Relaxed structures from a DFT study of these cases:
- the reaction C6H6N* + H2 → aniline + H* at a full inhibitor layer of aniline (bound by aniline + OH* → C6H6N* + H2O; 4.5 per nm²) on amorphous Al2O3 with 7.2 OH per nm²
- H2 adsorbed on a full inhibitor layer of aniline (bound by aniline + OH* → C6H6N* + H2O; 4.5 per nm²) on amorphous Al2O3 with 7.2 OH per nm²

They can include metastable forms and reference structures, such as a clean host or a free molecule. Learned potentials proposed many of the starting structures, and made any amorphous part.

A slab (Al36C30H39N5O56), relaxed in r2SCAN+rVV10 with the first 52 atoms held:
166
Lattice="10.3634 0 0 -0.0736 10.699 0 0 0 32.5" pbc="T T F"
H 0.559 4.656 6
H 9.607 0.713 6.199
H 5.632 10.403 6.731
O 0.467 5.129 6.829
O 9.748 10.666 6.761
H 9.216 6.821 7.071
O 5.081 10.394 7.52
H 5.85 3.325 7.611
H 1.074 0.032 7.696
O 8.667 6.339 7.703
O 9.895 2.857 7.856
O 7.309 9.059 7.923
O 7.394 1.112 8.008
O 5.21 2.731 8.013
O 2.407 3.369 8.13
Al 9.449 4.684 8.081
Al 1.776 5.05 8.104
O 2.843 6.349 8.106
Al 8.641 10.293 8.097
O 1.708 0.529 8.281
Al 1.059 2.227 8.485
Al 5.694 1.061 8.626
O 7.882 4.029 8.639
O 9.609 8.793 8.656
Al 8.473 2.212 8.85
Al 5.698 9.097 8.78
Al 8.071 7.672 8.858
O 3.776 9.044 9.201
Al 3.864 3.176 9.336
O 0.419 4.942 9.326
O 9.387 0.712 9.424
Al 3.141 7.388 9.432
O 4.031 1.361 9.509
O 6.329 7.542 9.528
Al 2.936 10.63 9.5
O 5.972 10.427 9.972
Al 6.879 4.149 10.114
O 0.801 2.328 10.245
O 5.134 4.168 10.174
Al 10.305 8.272 10.16
O 1.593 7.613 10.329
O 9.011 7.104 10.36
O 7.605 2.534 10.503
O 2.728 4.054 10.619
Al 0.226 0.58 10.739
O 4.096 6.629 10.674
Al 0.954 4.024 10.781
O 1.936 10.629 10.955
O 7.274 5.504 11.122
Al 5.875 6.843 11.183
O 9.971 9.604 11.252
Al 4.009 4.947 11.604
Al 5.867 10.111 11.639
Al 8.894 5.932 11.712
O 10.071 4.552 11.955
Al 7.997 1.805 12.09
Al 1.993 7.285 12.082
O 9.721 1.314 12.205
O 6.367 8.459 12.216
O 4.379 10.558 12.507
O 6.871 0.53 12.593
O 2.491 5.663 12.565
O 5.243 5.956 12.613
O 0.285 7.428 12.665
Al 2.541 10.398 12.683
O 4.47 3.584 12.785
Al 10.096 9.125 12.904
O 7.571 3.112 13.148
O 2.743 8.547 13.068
O 2.313 1.422 13.326
O 8.634 5.925 13.516
O 0.872 10.242 13.531
Al 0.358 1.225 13.725
Al 3.512 2.54 13.81
Al 5.989 3.376 13.752
Al 9.735 4.348 13.825
Al 7.094 8.553 13.904
Al 5.405 0.236 14.029
O 8.84 8.577 13.975
Al 2.281 5.409 14.296
Al 5.16 6.178 14.31
O 0.264 2.891 14.361
O 5.088 1.919 14.493
O 0.582 5.518 14.539
Al 9.967 7.036 14.475
H 1.654 3.364 14.848
O 2.614 3.735 14.796
O 6.509 7.17 14.792
O 6.027 4.728 14.911
O 3.518 6.581 14.865
O 3.999 9.906 14.919
O 6.674 10.038 14.851
O 9.392 0.891 14.965
Al 2.878 8.338 14.951
Al 7.65 5.602 15.095
O 1.026 8.044 15.166
O 8.658 4.128 15.306
Al 8.102 0.057 15.823
Al 9.317 2.548 15.814
H 4.104 9.908 15.89
H 2.014 1.509 16.064
H 6.778 2.143 16.061
N 8.869 6.719 16.085
H 0.948 8.102 16.13
H 8.475 7.636 16.322
N 7.549 1.735 16.587
N 2.97 8.585 16.854
H 1.044 6.235 17.026
H 4.644 6.479 17.017
N 8.751 9.602 17.029
C 2.062 1.467 17.148
H 9.763 9.668 17.072
H 4.043 0.648 17.158
H 2.481 9.425 17.159
N 10.302 2.653 17.345
C 9.279 6.144 17.349
H 5.406 3.009 17.558
H 6.176 9.285 17.6
C 0.247 5.983 17.713
C 3.196 0.952 17.765
C 1.012 2.017 17.912
C 4.154 6.742 17.945
C 7.229 1.942 17.969
H 7.237 5.909 17.979
C 3.27 7.832 17.979
H 9.785 3.145 18.068
C 8.281 5.758 18.245
C 6.073 2.632 18.33
C 8.229 9.204 18.259
C 6.845 9.102 18.44
H 8.969 0.928 18.716
C 8.068 1.462 18.977
H 5.17 5.215 19.029
C 0.575 5.469 18.963
C 3.3 0.867 19.147
C 4.457 6.027 19.094
H 1.619 5.346 19.227
C 2.713 8.162 19.231
H 10.143 8.977 19.213
C 1.134 1.921 19.316
C 9.067 8.922 19.346
H 2.044 9.014 19.294
C 8.604 5.245 19.491
H 4.189 0.457 19.607
C 5.745 2.802 19.671
C 6.319 8.775 19.68
H 5.245 8.714 19.8
C 2.244 1.349 19.914
H 0.332 2.319 19.928
H 4.816 3.296 19.929
C 9.94 5.108 19.857
H 7.813 4.956 20.172
C 7.74 1.644 20.311
C 3.894 6.361 20.321
C 3.021 7.444 20.375
C 8.534 8.578 20.577
C 6.574 2.312 20.669
H 10.2 4.712 20.832
C 7.156 8.512 20.758
H 2.292 1.291 20.997
H 8.395 1.236 21.072
H 4.145 5.802 21.214
H 2.57 7.734 21.318
H 9.204 8.357 21.401
H 6.309 2.436 21.712
H 6.737 8.247 21.721

A slab (Al36C30H41N5O56), relaxed in r2SCAN+rVV10 with the first 52 atoms held:
168
Lattice="10.3634 0 0 -0.0736 10.699 0 0 0 32.5" pbc="T T F"
H 0.559 4.656 6
H 9.607 0.713 6.199
H 5.632 10.403 6.731
O 0.467 5.129 6.829
O 9.748 10.666 6.761
H 9.216 6.821 7.071
O 5.081 10.394 7.52
H 5.85 3.325 7.611
H 1.074 0.032 7.696
O 8.667 6.339 7.703
O 9.895 2.857 7.856
O 7.309 9.059 7.923
O 7.394 1.112 8.008
O 5.21 2.731 8.013
O 2.407 3.369 8.13
Al 9.449 4.684 8.081
Al 1.776 5.05 8.104
O 2.843 6.349 8.106
Al 8.641 10.293 8.097
O 1.708 0.529 8.281
Al 1.059 2.227 8.485
Al 5.694 1.061 8.626
O 7.882 4.029 8.639
O 9.609 8.793 8.656
Al 8.473 2.212 8.85
Al 5.698 9.097 8.78
Al 8.071 7.672 8.858
O 3.776 9.044 9.201
Al 3.864 3.176 9.336
O 0.419 4.942 9.326
O 9.387 0.712 9.424
Al 3.141 7.388 9.432
O 4.031 1.361 9.509
O 6.329 7.542 9.528
Al 2.936 10.63 9.5
O 5.972 10.427 9.972
Al 6.879 4.149 10.114
O 0.801 2.328 10.245
O 5.134 4.168 10.174
Al 10.305 8.272 10.16
O 1.593 7.613 10.329
O 9.011 7.104 10.36
O 7.605 2.534 10.503
O 2.728 4.054 10.619
Al 0.226 0.58 10.739
O 4.096 6.629 10.674
Al 0.954 4.024 10.781
O 1.936 10.629 10.955
O 7.274 5.504 11.122
Al 5.875 6.843 11.183
O 9.971 9.604 11.252
Al 4.009 4.947 11.604
Al 5.868 10.111 11.639
Al 8.894 5.933 11.711
O 10.072 4.554 11.955
Al 7.999 1.805 12.089
Al 1.994 7.284 12.083
O 9.722 1.312 12.205
O 6.369 8.458 12.215
O 4.381 10.557 12.504
O 6.872 0.53 12.592
O 2.495 5.664 12.57
O 5.242 5.958 12.615
O 0.286 7.43 12.665
Al 2.542 10.396 12.684
O 4.475 3.582 12.78
Al 10.096 9.126 12.903
O 2.746 8.544 13.069
O 7.575 3.111 13.151
O 2.312 1.419 13.323
O 8.635 5.929 13.516
O 0.874 10.239 13.531
Al 0.359 1.222 13.724
Al 5.991 3.377 13.75
Al 3.513 2.538 13.802
Al 9.736 4.352 13.825
Al 7.094 8.553 13.902
Al 5.406 0.236 14.027
O 8.841 8.58 13.976
Al 2.283 5.408 14.301
Al 5.16 6.176 14.314
O 0.259 2.891 14.356
O 5.088 1.919 14.49
O 0.583 5.52 14.541
Al 9.97 7.038 14.474
H 1.639 3.355 14.821
O 2.604 3.727 14.776
O 6.509 7.171 14.793
O 6.675 10.037 14.848
O 6.031 4.728 14.909
O 3.52 6.578 14.879
Al 2.88 8.338 14.95
O 3.997 9.911 14.912
O 9.395 0.888 14.965
Al 7.653 5.607 15.096
O 1.029 8.044 15.167
O 8.661 4.136 15.307
Al 8.102 0.056 15.822
Al 9.306 2.548 15.805
H 4.084 9.918 15.886
H 6.775 2.127 16.003
H 1.958 1.441 16.08
N 8.872 6.731 16.083
H 0.956 8.085 16.133
H 8.476 7.651 16.31
N 7.538 1.741 16.556
N 2.954 8.616 16.849
H 1.045 6.227 17.049
N 8.739 9.608 17.041
H 4.812 6.685 17.082
H 2.412 9.431 17.132
H 9.752 9.651 17.078
H 3.99 0.606 17.19
C 2.01 1.428 17.166
N 10.282 2.668 17.34
H 5.381 3.056 17.42
C 9.275 6.178 17.359
H 2.94 3.826 17.534
H 6.161 9.398 17.636
H 3.266 4.479 17.692
C 0.238 6.009 17.737
C 3.149 0.935 17.791
C 0.976 2.021 17.92
C 7.188 2 17.922
H 9.775 3.189 18.05
H 7.228 5.99 17.976
C 4.279 6.912 17.998
C 3.301 7.917 17.995
C 6.025 2.707 18.223
C 8.266 5.831 18.258
C 8.213 9.271 18.288
C 6.828 9.226 18.48
H 8.904 1.007 18.752
C 8 1.557 18.967
C 0.548 5.528 19.006
H 5.38 5.479 19.132
C 3.268 0.905 19.173
C 4.609 6.238 19.165
C 2.695 8.225 19.23
H 10.123 9.016 19.242
C 1.108 1.972 19.326
H 1.587 5.401 19.284
H 1.96 9.022 19.264
C 9.047 9.005 19.381
C 5.662 2.932 19.546
C 8.57 5.347 19.52
H 4.163 0.516 19.64
C 6.298 8.973 19.735
H 4.728 3.438 19.757
C 2.221 1.418 19.933
H 0.315 2.402 19.929
C 9.902 5.202 19.9
H 5.223 8.955 19.861
H 7.77 5.086 20.202
C 7.638 1.796 20.284
C 3.984 6.533 20.37
C 3.029 7.547 20.391
C 6.465 2.479 20.584
C 8.51 8.733 20.629
C 7.131 8.726 20.82
H 10.149 4.829 20.887
H 2.281 1.401 21.017
H 8.272 1.418 21.078
H 4.254 6.004 21.275
H 2.534 7.813 21.318
H 9.177 8.524 21.458
H 6.174 2.644 21.615
H 6.71 8.519 21.795

A slab (Al36C30H41N5O56), relaxed in r2SCAN+rVV10 with the first 52 atoms held:
168
Lattice="10.3634 0 0 -0.0736 10.699 0 0 0 32.5" pbc="T T F"
H 0.559 4.656 6
H 9.607 0.713 6.199
H 5.632 10.403 6.731
O 0.467 5.129 6.829
O 9.748 10.666 6.761
H 9.216 6.821 7.071
O 5.081 10.394 7.52
H 5.85 3.325 7.611
H 1.074 0.032 7.696
O 8.667 6.339 7.703
O 9.895 2.857 7.856
O 7.309 9.059 7.923
O 7.394 1.112 8.008
O 5.21 2.731 8.013
O 2.407 3.369 8.13
Al 9.449 4.684 8.081
Al 1.776 5.05 8.104
O 2.843 6.349 8.106
Al 8.641 10.293 8.097
O 1.708 0.529 8.281
Al 1.059 2.227 8.485
Al 5.694 1.061 8.626
O 7.882 4.029 8.639
O 9.609 8.793 8.656
Al 8.473 2.212 8.85
Al 5.698 9.097 8.78
Al 8.071 7.672 8.858
O 3.776 9.044 9.201
Al 3.864 3.176 9.336
O 0.419 4.942 9.326
O 9.387 0.712 9.424
Al 3.141 7.388 9.432
O 4.031 1.361 9.509
O 6.329 7.542 9.528
Al 2.936 10.63 9.5
O 5.972 10.427 9.972
Al 6.879 4.149 10.114
O 0.801 2.328 10.245
O 5.134 4.168 10.174
Al 10.305 8.272 10.16
O 1.593 7.613 10.329
O 9.011 7.104 10.36
O 7.605 2.534 10.503
O 2.728 4.054 10.619
Al 0.226 0.58 10.739
O 4.096 6.629 10.674
Al 0.954 4.024 10.781
O 1.936 10.629 10.955
O 7.274 5.504 11.122
Al 5.875 6.843 11.183
O 9.971 9.604 11.252
Al 4.009 4.947 11.604
Al 5.868 10.11 11.639
Al 8.894 5.933 11.712
O 10.072 4.554 11.955
Al 7.998 1.805 12.089
Al 1.994 7.283 12.083
O 9.721 1.312 12.205
O 6.369 8.458 12.214
O 4.38 10.556 12.504
O 6.872 0.53 12.591
O 2.495 5.664 12.57
O 5.242 5.958 12.615
O 0.286 7.428 12.665
Al 2.542 10.395 12.684
O 4.475 3.582 12.779
Al 10.095 9.125 12.903
O 2.745 8.543 13.069
O 7.575 3.11 13.151
O 2.312 1.417 13.322
O 8.635 5.928 13.516
O 0.873 10.238 13.532
Al 0.358 1.221 13.724
Al 5.991 3.377 13.749
Al 3.512 2.537 13.8
Al 9.736 4.351 13.825
Al 7.093 8.552 13.902
Al 5.404 0.235 14.028
O 8.84 8.579 13.976
Al 2.283 5.407 14.302
Al 5.159 6.176 14.314
O 0.259 2.889 14.357
O 5.088 1.919 14.488
O 0.583 5.518 14.542
Al 9.969 7.037 14.474
H 1.64 3.354 14.821
O 2.605 3.726 14.775
O 6.508 7.17 14.793
O 6.673 10.036 14.847
O 6.03 4.727 14.909
O 3.52 6.578 14.881
Al 2.879 8.339 14.95
O 3.994 9.912 14.913
O 9.394 0.886 14.965
Al 7.652 5.605 15.096
O 1.028 8.042 15.167
O 8.66 4.135 15.307
Al 8.1 0.055 15.822
Al 9.304 2.547 15.805
H 4.078 9.919 15.887
H 6.773 2.126 16.001
H 1.957 1.437 16.09
N 8.871 6.73 16.083
H 0.956 8.084 16.133
H 8.475 7.65 16.31
N 7.535 1.74 16.556
N 2.951 8.617 16.85
N 8.735 9.606 17.041
H 1.043 6.235 17.055
H 4.81 6.687 17.083
H 2.407 9.431 17.132
H 9.749 9.647 17.076
H 3.985 0.599 17.208
C 2.006 1.425 17.176
N 10.276 2.665 17.343
H 5.376 3.052 17.412
C 9.273 6.176 17.359
H 2.926 3.833 17.533
H 6.158 9.4 17.642
H 3.259 4.484 17.682
C 0.235 6.012 17.74
C 3.143 0.932 17.806
C 0.97 2.02 17.926
C 7.182 1.999 17.92
H 7.224 5.975 17.969
C 4.277 6.913 17.999
C 3.298 7.918 17.996
H 9.767 3.186 18.051
C 6.018 2.705 18.218
C 8.263 5.822 18.254
C 8.211 9.268 18.289
C 6.826 9.225 18.484
H 8.894 1.005 18.757
C 7.99 1.556 18.969
C 0.544 5.531 19.01
H 5.377 5.48 19.132
C 3.259 0.907 19.188
C 4.606 6.239 19.165
C 2.693 8.225 19.231
H 10.123 9.006 19.236
C 1.099 1.976 19.332
H 1.582 5.41 19.291
H 1.958 9.023 19.266
C 9.047 8.997 19.379
C 5.651 2.933 19.539
C 8.565 5.339 19.517
H 4.153 0.519 19.658
H 4.717 3.441 19.746
C 6.299 8.971 19.74
C 2.211 1.424 19.944
H 0.306 2.407 19.932
C 9.896 5.2 19.901
H 5.224 8.956 19.869
H 7.765 5.073 20.196
C 7.625 1.797 20.284
C 3.98 6.532 20.37
C 3.026 7.546 20.391
C 6.452 2.482 20.58
C 8.513 8.724 20.628
C 7.135 8.72 20.822
H 10.142 4.829 20.889
H 2.269 1.412 21.027
H 8.257 1.42 21.081
H 4.249 6.001 21.275
H 2.529 7.809 21.319
H 9.181 8.513 21.455
H 6.158 2.651 21.609
H 6.715 8.513 21.799

A slab (Al36C30H39N5O56), relaxed in r2SCAN+rVV10 with the first 52 atoms held:
166
Lattice="10.3634 0 0 -0.0736 10.699 0 0 0 32.5" pbc="T T F"
H 0.559 4.656 6
H 9.607 0.713 6.199
H 5.632 10.403 6.731
O 0.467 5.129 6.829
O 9.748 10.666 6.761
H 9.216 6.821 7.071
O 5.081 10.394 7.52
H 5.85 3.325 7.611
H 1.074 0.032 7.696
O 8.667 6.339 7.703
O 9.895 2.857 7.856
O 7.309 9.059 7.923
O 7.394 1.112 8.008
O 5.21 2.731 8.013
O 2.407 3.369 8.13
Al 9.449 4.684 8.081
Al 1.776 5.05 8.104
O 2.843 6.349 8.106
Al 8.641 10.293 8.097
O 1.708 0.529 8.281
Al 1.059 2.227 8.485
Al 5.694 1.061 8.626
O 7.882 4.029 8.639
O 9.609 8.793 8.656
Al 8.473 2.212 8.85
Al 5.698 9.097 8.78
Al 8.071 7.672 8.858
O 3.776 9.044 9.201
Al 3.864 3.176 9.336
O 0.419 4.942 9.326
O 9.387 0.712 9.424
Al 3.141 7.388 9.432
O 4.031 1.361 9.509
O 6.329 7.542 9.528
Al 2.936 10.63 9.5
O 5.972 10.427 9.972
Al 6.879 4.149 10.114
O 0.801 2.328 10.245
O 5.134 4.168 10.174
Al 10.305 8.272 10.16
O 1.593 7.613 10.329
O 9.011 7.104 10.36
O 7.605 2.534 10.503
O 2.728 4.054 10.619
Al 0.226 0.58 10.739
O 4.096 6.629 10.674
Al 0.954 4.024 10.781
O 1.936 10.629 10.955
O 7.274 5.504 11.122
Al 5.875 6.843 11.183
O 9.971 9.604 11.252
Al 4.009 4.947 11.604
Al 5.868 10.112 11.64
Al 8.893 5.931 11.711
O 10.071 4.553 11.956
Al 7.998 1.806 12.09
Al 1.994 7.286 12.083
O 9.722 1.314 12.206
O 6.368 8.458 12.216
O 4.381 10.557 12.509
O 6.873 0.529 12.594
O 2.492 5.663 12.564
O 5.244 5.955 12.613
O 0.288 7.432 12.668
Al 2.541 10.398 12.684
O 4.47 3.584 12.786
Al 10.095 9.128 12.903
O 7.572 3.112 13.149
O 2.744 8.547 13.071
O 2.313 1.421 13.327
O 8.636 5.927 13.517
O 0.871 10.242 13.533
Al 0.359 1.225 13.725
Al 3.512 2.541 13.811
Al 5.99 3.376 13.751
Al 9.738 4.35 13.826
Al 7.094 8.552 13.903
Al 5.402 0.234 14.031
O 8.841 8.579 13.976
Al 2.283 5.408 14.294
Al 5.162 6.176 14.31
O 0.266 2.893 14.362
O 5.087 1.919 14.493
O 0.584 5.521 14.538
Al 9.97 7.04 14.475
H 1.648 3.363 14.842
O 2.612 3.734 14.795
O 6.511 7.169 14.793
O 6.03 4.728 14.912
O 3.52 6.579 14.864
O 3.995 9.909 14.922
O 6.672 10.036 14.851
O 9.39 0.894 14.963
Al 2.881 8.336 14.954
Al 7.653 5.603 15.095
O 1.031 8.046 15.175
O 8.661 4.129 15.307
Al 8.1 0.058 15.819
Al 9.314 2.548 15.813
H 4.102 9.91 15.893
H 6.774 2.142 16.047
H 2.014 1.502 16.078
N 8.874 6.721 16.086
H 0.952 8.088 16.139
H 8.473 7.635 16.323
N 7.543 1.737 16.579
N 2.984 8.573 16.859
H 1.052 6.201 17.003
H 4.707 6.507 16.99
N 8.757 9.613 17.028
H 9.769 9.687 17.06
H 4.026 0.623 17.186
C 2.051 1.455 17.162
H 2.481 9.399 17.177
N 10.296 2.651 17.347
C 9.29 6.15 17.35
H 5.383 2.997 17.531
H 6.192 9.264 17.628
C 0.258 5.967 17.7
C 3.176 0.93 17.786
C 0.998 2.008 17.919
C 4.209 6.74 17.921
C 7.211 1.946 17.958
H 7.252 5.957 18.004
C 3.304 7.811 17.974
H 9.779 3.147 18.066
C 6.046 2.626 18.309
C 8.295 5.786 18.259
C 8.252 9.214 18.264
C 6.872 9.093 18.46
H 8.953 0.946 18.721
C 0.592 5.45 18.948
C 8.046 1.474 18.974
H 5.25 5.21 18.976
C 4.524 6.009 19.056
C 3.269 0.84 19.169
H 1.636 5.306 19.199
C 2.745 8.111 19.233
H 10.179 9.028 19.199
C 1.11 1.908 19.325
H 2.06 8.949 19.312
C 9.106 8.951 19.344
C 8.623 5.271 19.503
H 4.153 0.423 19.634
C 5.706 2.797 19.646
C 6.364 8.762 19.708
H 5.293 8.686 19.839
C 2.211 1.327 19.929
H 0.306 2.309 19.932
H 4.773 3.286 19.896
C 9.961 5.109 19.854
H 7.834 4.999 20.194
C 7.706 1.657 20.305
C 3.954 6.308 20.288
C 3.066 7.378 20.363
C 8.592 8.605 20.582
C 6.533 2.315 20.652
H 10.225 4.709 20.826
C 7.217 8.516 20.777
H 2.25 1.266 21.012
H 8.359 1.255 21.071
H 4.215 5.737 21.171
H 2.612 7.644 21.311
H 9.274 8.403 21.4
H 6.257 2.438 21.692
H 6.813 8.25 21.746

A slab (Al36C24H34N4O56), relaxed in r2SCAN+rVV10 with the first 52 atoms held:
154
Lattice="10.3634 0 0 -0.0736 10.699 0 0 0 32.5" pbc="T T F"
H 0.559 4.656 6
H 9.607 0.713 6.199
H 5.632 10.403 6.731
O 0.467 5.129 6.829
O 9.748 10.666 6.761
H 9.216 6.821 7.071
O 5.081 10.394 7.52
H 5.85 3.325 7.611
H 1.074 0.032 7.696
O 8.667 6.339 7.703
O 9.895 2.857 7.856
O 7.309 9.059 7.923
O 7.394 1.112 8.008
O 5.21 2.731 8.013
O 2.407 3.369 8.13
Al 9.449 4.684 8.081
Al 1.776 5.05 8.104
O 2.843 6.349 8.106
Al 8.641 10.293 8.097
O 1.708 0.529 8.281
Al 1.059 2.227 8.485
Al 5.694 1.061 8.626
O 7.882 4.029 8.639
O 9.609 8.793 8.656
Al 8.473 2.212 8.85
Al 5.698 9.097 8.78
Al 8.071 7.672 8.858
O 3.776 9.044 9.201
Al 3.864 3.176 9.336
O 0.419 4.942 9.326
O 9.387 0.712 9.424
Al 3.141 7.388 9.432
O 4.031 1.361 9.509
O 6.329 7.542 9.528
Al 2.936 10.63 9.5
O 5.972 10.427 9.972
Al 6.879 4.149 10.114
O 0.801 2.328 10.245
O 5.134 4.168 10.174
Al 10.305 8.272 10.16
O 1.593 7.613 10.329
O 9.011 7.104 10.36
O 7.605 2.534 10.503
O 2.728 4.054 10.619
Al 0.226 0.58 10.739
O 4.096 6.629 10.674
Al 0.954 4.024 10.781
O 1.936 10.629 10.955
O 7.274 5.504 11.122
Al 5.875 6.843 11.183
O 9.971 9.604 11.252
Al 4.009 4.947 11.604
Al 5.87 10.113 11.64
Al 8.893 5.934 11.715
O 10.067 4.548 11.959
Al 7.997 1.81 12.09
Al 1.989 7.283 12.083
O 9.726 1.325 12.196
O 6.369 8.457 12.207
O 4.373 10.546 12.503
O 6.869 0.538 12.588
O 2.481 5.658 12.56
O 5.236 5.968 12.612
O 0.278 7.421 12.668
Al 2.538 10.389 12.682
O 4.487 3.593 12.795
Al 10.09 9.12 12.905
O 2.736 8.539 13.076
O 7.584 3.112 13.163
O 2.297 1.431 13.31
O 8.625 5.915 13.528
O 0.873 10.235 13.525
Al 0.371 1.222 13.702
Al 3.508 2.543 13.79
Al 6 3.341 13.803
Al 9.71 4.345 13.823
Al 7.082 8.537 13.895
Al 5.374 0.23 14.032
O 8.831 8.57 13.974
Al 2.269 5.411 14.29
Al 5.151 6.168 14.309
O 0.243 2.885 14.385
O 5.055 1.903 14.486
O 0.567 5.508 14.541
Al 9.956 7.034 14.487
O 2.613 3.737 14.787
O 6.499 7.162 14.794
O 6.636 10.014 14.826
O 9.387 0.865 14.91
H 1.666 3.366 14.864
O 6.019 4.727 14.92
O 3.507 6.576 14.862
O 3.957 9.926 14.924
Al 2.869 8.335 14.965
Al 7.633 5.599 15.109
O 1.017 8.033 15.185
O 8.633 4.11 15.329
Al 8.046 0.105 15.749
Al 9.293 2.513 15.733
H 4.082 9.931 15.893
H 1.762 1.53 16.047
N 8.85 6.731 16.098
H 0.914 8.13 16.143
H 7.506 1.626 16.215
H 8.439 7.642 16.324
N 2.998 8.587 16.863
H 3.937 0.977 17.021
H 0.983 6.006 16.978
H 4.401 6.281 17.045
N 8.661 9.739 17.047
C 1.865 1.508 17.127
H 9.658 9.913 17.141
H 2.556 9.455 17.165
N 9.967 2.374 17.419
C 9.237 6.159 17.373
H 6.09 9.255 17.572
C 3.096 1.172 17.679
C 0.187 5.843 17.693
C 0.78 1.897 17.939
C 3.949 6.613 17.97
C 3.192 7.797 17.99
H 7.206 6.204 18.083
H 9.375 2.745 18.153
C 8.231 5.921 18.311
C 8.126 9.378 18.283
C 6.75 9.157 18.432
C 0.494 5.3 18.936
C 3.283 1.129 19.055
H 4.741 4.961 19.068
C 4.152 5.87 19.126
H 1.524 5.059 19.166
C 2.648 8.188 19.23
C 0.977 1.807 19.334
H 2.07 9.106 19.28
H 10.022 9.367 19.297
C 8.953 9.203 19.401
H 4.244 0.861 19.474
C 8.538 5.387 19.553
C 6.226 8.779 19.661
H 5.161 8.608 19.752
C 2.195 1.433 19.873
C 9.857 5.075 19.87
H 0.148 2.057 19.988
H 7.746 5.233 20.277
C 3.615 6.275 20.343
C 2.86 7.444 20.379
C 8.423 8.818 20.621
H 10.103 4.663 20.841
C 7.055 8.604 20.763
H 2.303 1.387 20.951
H 3.774 5.687 21.239
H 2.425 7.782 21.314
H 9.087 8.68 21.467
H 6.639 8.3 21.716
